Relaxed crystal structures

Hg2Pt3O8 (R-3m), relaxed in r2SCAN:
{"group": "R-3m", "cell": {"a": 6.202, "c": 15.686}, "sites": [["Hg", "6c", 0, 0, 0.1436], ["Pt", "9e", 0.5, 0, 0], ["O", "6c", 0, 0, 0.3947], ["O", "18h", 0.8137, 0.1863, 0.0697]]}

Hg2Pt3O8 (P63/mmc), relaxed in r2SCAN:
{"group": "P6_3/mmc", "cell": {"a": 6.111, "c": 10.995}, "sites": [["Hg", "2b", 0, 0, 0.25], ["Hg", "2d", "1/3", "2/3", 0.75], ["Pt", "6g", 0.5, 0, 0], ["O", "4f", "1/3", "2/3", 0.0891], ["O", "12k", 0.8225, 0.1775, 0.099]]}

Cd2Pt3O8 (P63mc), relaxed in r2SCAN:
{"group": "P6_3mc", "cell": {"a": 6.292, "c": 9.753}, "sites": [["Cd", "2b", "1/3", "2/3", 0.937], ["Cd", "2b", "1/3", "2/3", 0.5662], ["Pt", "6c", 0.1649, 0.8351, 0.2719], ["O", "2a", 0, 0, 0.3683], ["O", "2b", "1/3", "2/3", 0.1742], ["O", "6c", 0.4774, 0.5226, 0.3846], ["O", "6c", 0.1508, 0.8492, 0.6676]]}

Zn2Pt3O8 (P63mc), relaxed in r2SCAN:
{"group": "P6_3mc", "cell": {"a": 6.145, "c": 8.994}, "sites": [["Zn", "2b", "1/3", "2/3", 0.932], ["Zn", "2b", "1/3", "2/3", 0.572], ["Pt", "6c", 0.1652, 0.8348, 0.2743], ["O", "2a", 0, 0, 0.3812], ["O", "2b", "1/3", "2/3", 0.1648], ["O", "6c", 0.4849, 0.5151, 0.3988], ["O", "6c", 0.1584, 0.8416, 0.6609]]}

Zn2Pt3O8 (R-3m), relaxed in r2SCAN:
{"group": "R-3m", "cell": {"a": 6.011, "c": 14.565}, "sites": [["Zn", "6c", 0, 0, 0.1421], ["Pt", "9e", 0.5, 0, 0], ["O", "6c", 0, 0, 0.402], ["O", "18h", 0.8187, 0.1813, 0.0789]]}
